Relaxed surfaces of Hf8Mo4ScSn3B20 (P-3m1)

Miller indices refer to the conventional cell with roughly a = 6.3 Å, c = 24.2 Å. A slab's termination, or an adsorbate's site, needn't be the most stable one. Unless it was free, the lattice is the bulk crystal's, which may come from another functional.

A (0001) slab (40 B, 16 Hf, 8 Mo, 2 Sc and 6 Sn atoms), relaxed in r2SCAN:
72
Lattice="6.2675 0 0 -3.1337 5.4278 0 0 0 37.1177" pbc="T T F"
Sc 3.134 1.809 7.743
Sn 0 1.776 7.814
Sn -1.596 4.54 7.814
Sn 1.596 4.54 7.814
Mo 0 0 10.178
Mo -1.555 2.721 10.153
Mo 1.555 2.721 10.153
Mo 0 5.414 10.153
B 1.567 0.904 11.583
B 4.701 0.904 11.583
B 0 1.809 11.594
B 3.134 1.809 11.568
B 0 3.619 11.589
B 3.134 3.619 11.583
B -1.567 4.523 11.594
B 1.567 4.523 11.594
Hf 0 0 13.33
Hf 3.134 0.002 13.321
Hf 1.569 2.713 13.321
Hf 4.698 2.713 13.321
B 1.566 0.904 15.076
B 4.701 0.904 15.076
B 0 1.809 15.073
B 3.134 1.809 15.072
B 0 3.619 15.073
B 3.134 3.619 15.076
B -1.567 4.523 15.073
B 1.567 4.523 15.073
Hf 0 0 16.823
Hf 3.134 0 16.821
Hf -1.567 2.714 16.821
Hf 1.567 2.714 16.821
B 1.567 0.905 18.56
B 4.701 0.905 18.56
B 0 1.809 18.557
B 3.134 1.809 18.558
B 0 3.619 18.56
B 3.134 3.619 18.56
B -1.567 4.523 18.557
B 1.567 4.523 18.557
Hf 0 0 20.295
Hf 3.134 0 20.297
Hf -1.567 2.714 20.297
Hf 1.567 2.714 20.297
B 1.567 0.904 22.045
B 4.701 0.904 22.045
B 0 1.809 22.041
B 3.134 1.809 22.045
B 0 3.619 22.046
B 3.134 3.619 22.045
B -1.567 4.523 22.041
B 1.567 4.523 22.041
Hf 0 0 23.788
Hf -1.565 2.715 23.797
Hf 1.565 2.715 23.797
Hf 0 5.425 23.797
B 1.567 0.905 25.524
B 4.701 0.905 25.524
B 0 1.809 25.534
B 3.134 1.809 25.529
B 0 3.619 25.55
B 3.134 3.618 25.524
B -1.567 4.523 25.534
B 1.567 4.523 25.534
Mo 0 0 26.94
Mo 3.134 0.013 26.964
Mo 1.578 2.707 26.964
Mo 4.689 2.707 26.964
Sn 1.538 0.888 29.304
Sn 4.729 0.888 29.304
Sn 3.134 3.652 29.304
Sc 0 3.619 29.375

A (0001) slab with H added as an adsorbate (40 B, 1 H, 16 Hf, 8 Mo, 2 Sc and 6 Sn atoms), relaxed in r2SCAN with the first 64 atoms held:
73
Lattice="6.2675 0 0 -3.1337 5.4278 0 0 0 37.1177" pbc="T T F"
Sc 3.134 1.809 6.493
Sn 0 1.776 6.564
Sn -1.596 4.54 6.564
Sn 1.596 4.54 6.564
Mo 0 0 8.928
Mo -1.555 2.721 8.903
Mo 1.555 2.721 8.903
Mo 0 5.414 8.903
B 1.567 0.904 10.333
B 4.701 0.904 10.333
B 0 1.809 10.344
B 3.134 1.809 10.318
B 0 3.619 10.339
B 3.134 3.619 10.333
B -1.567 4.523 10.344
B 1.567 4.523 10.344
Hf 0 0 12.08
Hf 3.134 0.002 12.071
Hf 1.569 2.713 12.071
Hf 4.698 2.713 12.071
B 1.566 0.904 13.826
B 4.701 0.904 13.826
B 0 1.809 13.823
B 3.134 1.809 13.822
B 0 3.619 13.823
B 3.134 3.619 13.826
B -1.567 4.523 13.823
B 1.567 4.523 13.823
Hf 0 0 15.573
Hf 3.134 0 15.571
Hf -1.567 2.714 15.571
Hf 1.567 2.714 15.571
B 1.567 0.905 17.31
B 4.701 0.905 17.31
B 0 1.809 17.307
B 3.134 1.809 17.308
B 0 3.619 17.31
B 3.134 3.619 17.31
B -1.567 4.523 17.307
B 1.567 4.523 17.307
Hf 0 0 19.045
Hf 3.134 0 19.047
Hf -1.567 2.714 19.047
Hf 1.567 2.714 19.047
B 1.567 0.904 20.795
B 4.701 0.904 20.795
B 0 1.809 20.791
B 3.134 1.809 20.795
B 0 3.619 20.796
B 3.134 3.619 20.795
B -1.567 4.523 20.791
B 1.567 4.523 20.791
Hf 0 0 22.538
Hf -1.565 2.715 22.547
Hf 1.565 2.715 22.547
Hf 0 5.425 22.547
B 1.567 0.905 24.274
B 4.701 0.905 24.274
B 0 1.809 24.284
B 3.134 1.809 24.279
B 0 3.619 24.3
B 3.134 3.618 24.274
B -1.567 4.523 24.284
B 1.567 4.523 24.284
Mo 0.014 0.007 25.704
Mo 1.58 2.704 25.716
Mo 4.684 2.718 25.719
Mo -0.019 5.421 25.67
Sn 1.729 0.9 28.007
Sn 4.8 0.964 28.076
Sn 3.216 3.712 28.097
Sc 0.163 3.74 28.223
H -0.527 2.188 29.289

A (0001) slab with H added as an adsorbate (40 B, 1 H, 16 Hf, 8 Mo, 2 Sc and 6 Sn atoms), relaxed in r2SCAN with the first 64 atoms held:
73
Lattice="6.2675 0 0 -3.1337 5.4278 0 0 0 37.1177" pbc="T T F"
Sc 3.134 1.809 6.493
Sn 0 1.776 6.564
Sn -1.596 4.54 6.564
Sn 1.596 4.54 6.564
Mo 0 0 8.928
Mo -1.555 2.721 8.903
Mo 1.555 2.721 8.903
Mo 0 5.414 8.903
B 1.567 0.904 10.333
B 4.701 0.904 10.333
B 0 1.809 10.344
B 3.134 1.809 10.318
B 0 3.619 10.339
B 3.134 3.619 10.333
B -1.567 4.523 10.344
B 1.567 4.523 10.344
Hf 0 0 12.08
Hf 3.134 0.002 12.071
Hf 1.569 2.713 12.071
Hf 4.698 2.713 12.071
B 1.566 0.904 13.826
B 4.701 0.904 13.826
B 0 1.809 13.823
B 3.134 1.809 13.822
B 0 3.619 13.823
B 3.134 3.619 13.826
B -1.567 4.523 13.823
B 1.567 4.523 13.823
Hf 0 0 15.573
Hf 3.134 0 15.571
Hf -1.567 2.714 15.571
Hf 1.567 2.714 15.571
B 1.567 0.905 17.31
B 4.701 0.905 17.31
B 0 1.809 17.307
B 3.134 1.809 17.308
B 0 3.619 17.31
B 3.134 3.619 17.31
B -1.567 4.523 17.307
B 1.567 4.523 17.307
Hf 0 0 19.045
Hf 3.134 0 19.047
Hf -1.567 2.714 19.047
Hf 1.567 2.714 19.047
B 1.567 0.904 20.795
B 4.701 0.904 20.795
B 0 1.809 20.791
B 3.134 1.809 20.795
B 0 3.619 20.796
B 3.134 3.619 20.795
B -1.567 4.523 20.791
B 1.567 4.523 20.791
Hf 0 0 22.538
Hf -1.565 2.715 22.547
Hf 1.565 2.715 22.547
Hf 0 5.425 22.547
B 1.567 0.905 24.274
B 4.701 0.905 24.274
B 0 1.809 24.284
B 3.134 1.809 24.279
B 0 3.619 24.3
B 3.134 3.618 24.274
B -1.567 4.523 24.284
B 1.567 4.523 24.284
Mo 3.123 0.008 25.733
Mo 1.573 2.711 25.704
Mo 4.688 2.719 25.733
Mo -3.116 5.418 25.715
Sn 4.738 0.883 27.88
Sc 0.067 3.58 28.032
Sn 1.563 0.886 28.051
Sn 3.148 3.631 28.051
H 4.718 0.895 29.605

A (0001) slab with H added as an adsorbate (40 B, 1 H, 16 Hf, 8 Mo, 2 Sc and 6 Sn atoms), relaxed in r2SCAN with the first 64 atoms held:
73
Lattice="6.2675 0 0 -3.1337 5.4278 0 0 0 37.1177" pbc="T T F"
Sc 3.134 1.809 6.493
Sn 0 1.776 6.564
Sn -1.596 4.54 6.564
Sn 1.596 4.54 6.564
Mo 0 0 8.928
Mo -1.555 2.721 8.903
Mo 1.555 2.721 8.903
Mo 0 5.414 8.903
B 1.567 0.904 10.333
B 4.701 0.904 10.333
B 0 1.809 10.344
B 3.134 1.809 10.318
B 0 3.619 10.339
B 3.134 3.619 10.333
B -1.567 4.523 10.344
B 1.567 4.523 10.344
Hf 0 0 12.08
Hf 3.134 0.002 12.071
Hf 1.569 2.713 12.071
Hf 4.698 2.713 12.071
B 1.566 0.904 13.826
B 4.701 0.904 13.826
B 0 1.809 13.823
B 3.134 1.809 13.822
B 0 3.619 13.823
B 3.134 3.619 13.826
B -1.567 4.523 13.823
B 1.567 4.523 13.823
Hf 0 0 15.573
Hf 3.134 0 15.571
Hf -1.567 2.714 15.571
Hf 1.567 2.714 15.571
B 1.567 0.905 17.31
B 4.701 0.905 17.31
B 0 1.809 17.307
B 3.134 1.809 17.308
B 0 3.619 17.31
B 3.134 3.619 17.31
B -1.567 4.523 17.307
B 1.567 4.523 17.307
Hf 0 0 19.045
Hf 3.134 0 19.047
Hf -1.567 2.714 19.047
Hf 1.567 2.714 19.047
B 1.567 0.904 20.795
B 4.701 0.904 20.795
B 0 1.809 20.791
B 3.134 1.809 20.795
B 0 3.619 20.796
B 3.134 3.619 20.795
B -1.567 4.523 20.791
B 1.567 4.523 20.791
Hf 0 0 22.538
Hf -1.565 2.715 22.547
Hf 1.565 2.715 22.547
Hf 0 5.425 22.547
B 1.567 0.905 24.274
B 4.701 0.905 24.274
B 0 1.809 24.284
B 3.134 1.809 24.279
B 0 3.619 24.3
B 3.134 3.618 24.274
B -1.567 4.523 24.284
B 1.567 4.523 24.284
Mo 3.134 0.012 25.719
Mo 1.584 2.719 25.694
Mo 4.683 2.719 25.694
Mo 3.134 5.419 25.679
Sn 3.134 3.519 28.037
Sn 1.55 0.77 28.099
Sn 4.717 0.77 28.099
Sc 0 3.432 28.295
H 0 4.881 29.501

A (0001) slab with CO added as an adsorbate (40 B, 1 C, 16 Hf, 8 Mo, 1 O, 2 Sc and 6 Sn atoms), relaxed in r2SCAN with the first 64 atoms held:
74
Lattice="6.2675 0 0 -3.1337 5.4278 0 0 0 37.1177" pbc="T T F"
Sc 3.134 1.809 6.493
Sn 0 1.776 6.564
Sn -1.596 4.54 6.564
Sn 1.596 4.54 6.564
Mo 0 0 8.928
Mo -1.555 2.721 8.903
Mo 1.555 2.721 8.903
Mo 0 5.414 8.903
B 1.567 0.904 10.333
B 4.701 0.904 10.333
B 0 1.809 10.344
B 3.134 1.809 10.318
B 0 3.619 10.339
B 3.134 3.619 10.333
B -1.567 4.523 10.344
B 1.567 4.523 10.344
Hf 0 0 12.08
Hf 3.134 0.002 12.071
Hf 1.569 2.713 12.071
Hf 4.698 2.713 12.071
B 1.566 0.904 13.826
B 4.701 0.904 13.826
B 0 1.809 13.823
B 3.134 1.809 13.822
B 0 3.619 13.823
B 3.134 3.619 13.826
B -1.567 4.523 13.823
B 1.567 4.523 13.823
Hf 0 0 15.573
Hf 3.134 0 15.571
Hf -1.567 2.714 15.571
Hf 1.567 2.714 15.571
B 1.567 0.905 17.31
B 4.701 0.905 17.31
B 0 1.809 17.307
B 3.134 1.809 17.308
B 0 3.619 17.31
B 3.134 3.619 17.31
B -1.567 4.523 17.307
B 1.567 4.523 17.307
Hf 0 0 19.045
Hf 3.134 0 19.047
Hf -1.567 2.714 19.047
Hf 1.567 2.714 19.047
B 1.567 0.904 20.795
B 4.701 0.904 20.795
B 0 1.809 20.791
B 3.134 1.809 20.795
B 0 3.619 20.796
B 3.134 3.619 20.795
B -1.567 4.523 20.791
B 1.567 4.523 20.791
Hf 0 0 22.538
Hf -1.565 2.715 22.547
Hf 1.565 2.715 22.547
Hf 0 5.425 22.547
B 1.567 0.905 24.274
B 4.701 0.905 24.274
B 0 1.809 24.284
B 3.134 1.809 24.279
B 0 3.619 24.3
B 3.134 3.618 24.274
B -1.567 4.523 24.284
B 1.567 4.523 24.284
Mo 0 0 25.689
Mo 3.135 0.014 25.712
Mo 1.579 2.708 25.712
Mo 4.688 2.707 25.714
Sn 1.542 0.89 28.05
Sn 4.712 0.88 28.051
Sn 3.119 3.641 28.051
Sc -0.037 3.597 28.16
C -0.416 3.378 30.449
O -0.623 3.259 31.557

A (0001) slab (40 B, 16 Hf, 8 Mo, 2 Sc and 6 Sn atoms), relaxed in HSE06+D4 with the first 64 atoms held:
72
Lattice="6.2675 0 0 -3.1337 5.4278 0 0 0 37.1177" pbc="T T F"
Sc 3.134 1.809 6.493
Sn 0 1.776 6.564
Sn -1.596 4.54 6.564
Sn 1.596 4.54 6.564
Mo 0 0 8.928
Mo -1.555 2.721 8.903
Mo 1.555 2.721 8.903
Mo 0 5.414 8.903
B 1.567 0.904 10.333
B 4.701 0.904 10.333
B 0 1.809 10.344
B 3.134 1.809 10.318
B 0 3.619 10.339
B 3.134 3.619 10.333
B -1.567 4.523 10.344
B 1.567 4.523 10.344
Hf 0 0 12.08
Hf 3.134 0.002 12.071
Hf 1.569 2.713 12.071
Hf 4.698 2.713 12.071
B 1.566 0.904 13.826
B 4.701 0.904 13.826
B 0 1.809 13.823
B 3.134 1.809 13.822
B 0 3.619 13.823
B 3.134 3.619 13.826
B -1.567 4.523 13.823
B 1.567 4.523 13.823
Hf 0 0 15.573
Hf 3.134 0 15.571
Hf -1.567 2.714 15.571
Hf 1.567 2.714 15.571
B 1.567 0.905 17.31
B 4.701 0.905 17.31
B 0 1.809 17.307
B 3.134 1.809 17.308
B 0 3.619 17.31
B 3.134 3.619 17.31
B -1.567 4.523 17.307
B 1.567 4.523 17.307
Hf 0 0 19.045
Hf 3.134 0 19.047
Hf -1.567 2.714 19.047
Hf 1.567 2.714 19.047
B 1.567 0.904 20.795
B 4.701 0.904 20.795
B 0 1.809 20.791
B 3.134 1.809 20.795
B 0 3.619 20.796
B 3.134 3.619 20.795
B -1.567 4.523 20.791
B 1.567 4.523 20.791
Hf 0 0 22.538
Hf -1.565 2.715 22.547
Hf 1.565 2.715 22.547
Hf 0 5.425 22.547
B 1.567 0.905 24.274
B 4.701 0.905 24.274
B 0 1.809 24.284
B 3.134 1.809 24.279
B 0 3.619 24.3
B 3.134 3.618 24.274
B -1.567 4.523 24.284
B 1.567 4.523 24.284
Mo 0 0 25.649
Mo 3.134 0.014 25.682
Mo 1.579 2.707 25.682
Mo 4.689 2.707 25.682
Sn 1.539 0.888 27.971
Sn 4.729 0.888 27.971
Sc 0 3.619 28.03
Sn 3.134 3.651 27.971

A (0001) slab with H added as an adsorbate (40 B, 1 H, 16 Hf, 8 Mo, 2 Sc and 6 Sn atoms), relaxed in HSE06+D4 with the first 64 atoms held:
73
Lattice="6.2675 0 0 -3.1337 5.4278 0 0 0 37.1177" pbc="T T F"
Sc 3.134 1.809 6.493
Sn 0 1.776 6.564
Sn -1.596 4.54 6.564
Sn 1.596 4.54 6.564
Mo 0 0 8.928
Mo -1.555 2.721 8.903
Mo 1.555 2.721 8.903
Mo 0 5.414 8.903
B 1.567 0.904 10.333
B 4.701 0.904 10.333
B 0 1.809 10.344
B 3.134 1.809 10.318
B 0 3.619 10.339
B 3.134 3.619 10.333
B -1.567 4.523 10.344
B 1.567 4.523 10.344
Hf 0 0 12.08
Hf 3.134 0.002 12.071
Hf 1.569 2.713 12.071
Hf 4.698 2.713 12.071
B 1.566 0.904 13.826
B 4.701 0.904 13.826
B 0 1.809 13.823
B 3.134 1.809 13.822
B 0 3.619 13.823
B 3.134 3.619 13.826
B -1.567 4.523 13.823
B 1.567 4.523 13.823
Hf 0 0 15.573
Hf 3.134 0 15.571
Hf -1.567 2.714 15.571
Hf 1.567 2.714 15.571
B 1.567 0.905 17.31
B 4.701 0.905 17.31
B 0 1.809 17.307
B 3.134 1.809 17.308
B 0 3.619 17.31
B 3.134 3.619 17.31
B -1.567 4.523 17.307
B 1.567 4.523 17.307
Hf 0 0 19.045
Hf 3.134 0 19.047
Hf -1.567 2.714 19.047
Hf 1.567 2.714 19.047
B 1.567 0.904 20.795
B 4.701 0.904 20.795
B 0 1.809 20.791
B 3.134 1.809 20.795
B 0 3.619 20.796
B 3.134 3.619 20.795
B -1.567 4.523 20.791
B 1.567 4.523 20.791
Hf 0 0 22.538
Hf -1.565 2.715 22.547
Hf 1.565 2.715 22.547
Hf 0 5.425 22.547
B 1.567 0.905 24.274
B 4.701 0.905 24.274
B 0 1.809 24.284
B 3.134 1.809 24.279
B 0 3.619 24.3
B 3.134 3.618 24.274
B -1.567 4.523 24.284
B 1.567 4.523 24.284
Mo -0.017 5.424 25.629
Mo 0.014 0.006 25.667
Mo 1.577 2.698 25.677
Mo 4.685 2.723 25.68
Sn 1.71 0.883 27.921
Sn 4.799 0.986 28.028
Sn 3.203 3.691 28.016
Sc 0.182 3.77 28.16
H -0.502 2.226 29.217

A (0001) slab with H added as an adsorbate (40 B, 1 H, 16 Hf, 8 Mo, 2 Sc and 6 Sn atoms), relaxed in HSE06+D4 with the first 64 atoms held:
73
Lattice="6.2675 0 0 -3.1337 5.4278 0 0 0 37.1177" pbc="T T F"
Sc 3.134 1.809 6.493
Sn 0 1.776 6.564
Sn -1.596 4.54 6.564
Sn 1.596 4.54 6.564
Mo 0 0 8.928
Mo -1.555 2.721 8.903
Mo 1.555 2.721 8.903
Mo 0 5.414 8.903
B 1.567 0.904 10.333
B 4.701 0.904 10.333
B 0 1.809 10.344
B 3.134 1.809 10.318
B 0 3.619 10.339
B 3.134 3.619 10.333
B -1.567 4.523 10.344
B 1.567 4.523 10.344
Hf 0 0 12.08
Hf 3.134 0.002 12.071
Hf 1.569 2.713 12.071
Hf 4.698 2.713 12.071
B 1.566 0.904 13.826
B 4.701 0.904 13.826
B 0 1.809 13.823
B 3.134 1.809 13.822
B 0 3.619 13.823
B 3.134 3.619 13.826
B -1.567 4.523 13.823
B 1.567 4.523 13.823
Hf 0 0 15.573
Hf 3.134 0 15.571
Hf -1.567 2.714 15.571
Hf 1.567 2.714 15.571
B 1.567 0.905 17.31
B 4.701 0.905 17.31
B 0 1.809 17.307
B 3.134 1.809 17.308
B 0 3.619 17.31
B 3.134 3.619 17.31
B -1.567 4.523 17.307
B 1.567 4.523 17.307
Hf 0 0 19.045
Hf 3.134 0 19.047
Hf -1.567 2.714 19.047
Hf 1.567 2.714 19.047
B 1.567 0.904 20.795
B 4.701 0.904 20.795
B 0 1.809 20.791
B 3.134 1.809 20.795
B 0 3.619 20.796
B 3.134 3.619 20.795
B -1.567 4.523 20.791
B 1.567 4.523 20.791
Hf 0 0 22.538
Hf -1.565 2.715 22.547
Hf 1.565 2.715 22.547
Hf 0 5.425 22.547
B 1.567 0.905 24.274
B 4.701 0.905 24.274
B 0 1.809 24.284
B 3.134 1.809 24.279
B 0 3.619 24.3
B 3.134 3.618 24.274
B -1.567 4.523 24.284
B 1.567 4.523 24.284
Mo 3.134 5.421 25.643
Mo 3.134 0.009 25.683
Mo 1.586 2.718 25.657
Mo 4.682 2.718 25.657
Sn 1.553 0.789 28.019
Sn 4.714 0.789 28.019
Sn 3.134 3.548 27.96
Sc 0 3.434 28.236
H 0 4.866 29.436

A (0001) slab with CO added as an adsorbate (40 B, 1 C, 16 Hf, 8 Mo, 1 O, 2 Sc and 6 Sn atoms), relaxed in HSE06+D4 with the first 64 atoms held:
74
Lattice="6.2675 0 0 -3.1337 5.4278 0 0 0 37.1177" pbc="T T F"
Sc 3.134 1.809 6.493
Sn 0 1.776 6.564
Sn -1.596 4.54 6.564
Sn 1.596 4.54 6.564
Mo 0 0 8.928
Mo -1.555 2.721 8.903
Mo 1.555 2.721 8.903
Mo 0 5.414 8.903
B 1.567 0.904 10.333
B 4.701 0.904 10.333
B 0 1.809 10.344
B 3.134 1.809 10.318
B 0 3.619 10.339
B 3.134 3.619 10.333
B -1.567 4.523 10.344
B 1.567 4.523 10.344
Hf 0 0 12.08
Hf 3.134 0.002 12.071
Hf 1.569 2.713 12.071
Hf 4.698 2.713 12.071
B 1.566 0.904 13.826
B 4.701 0.904 13.826
B 0 1.809 13.823
B 3.134 1.809 13.822
B 0 3.619 13.823
B 3.134 3.619 13.826
B -1.567 4.523 13.823
B 1.567 4.523 13.823
Hf 0 0 15.573
Hf 3.134 0 15.571
Hf -1.567 2.714 15.571
Hf 1.567 2.714 15.571
B 1.567 0.905 17.31
B 4.701 0.905 17.31
B 0 1.809 17.307
B 3.134 1.809 17.308
B 0 3.619 17.31
B 3.134 3.619 17.31
B -1.567 4.523 17.307
B 1.567 4.523 17.307
Hf 0 0 19.045
Hf 3.134 0 19.047
Hf -1.567 2.714 19.047
Hf 1.567 2.714 19.047
B 1.567 0.904 20.795
B 4.701 0.904 20.795
B 0 1.809 20.791
B 3.134 1.809 20.795
B 0 3.619 20.796
B 3.134 3.619 20.795
B -1.567 4.523 20.791
B 1.567 4.523 20.791
Hf 0 0 22.538
Hf -1.565 2.715 22.547
Hf 1.565 2.715 22.547
Hf 0 5.425 22.547
B 1.567 0.905 24.274
B 4.701 0.905 24.274
B 0 1.809 24.284
B 3.134 1.809 24.279
B 0 3.619 24.3
B 3.134 3.618 24.274
B -1.567 4.523 24.284
B 1.567 4.523 24.284
Mo 3.135 0.016 25.675
Mo 6.267 0 25.651
Mo 1.581 2.707 25.675
Mo 4.686 2.706 25.676
Sn 1.541 0.89 27.967
Sn 4.715 0.881 27.967
Sn 3.12 3.643 27.967
Sc -0.034 3.599 28.066
C -0.506 3.326 30.339
O -0.748 3.186 31.43
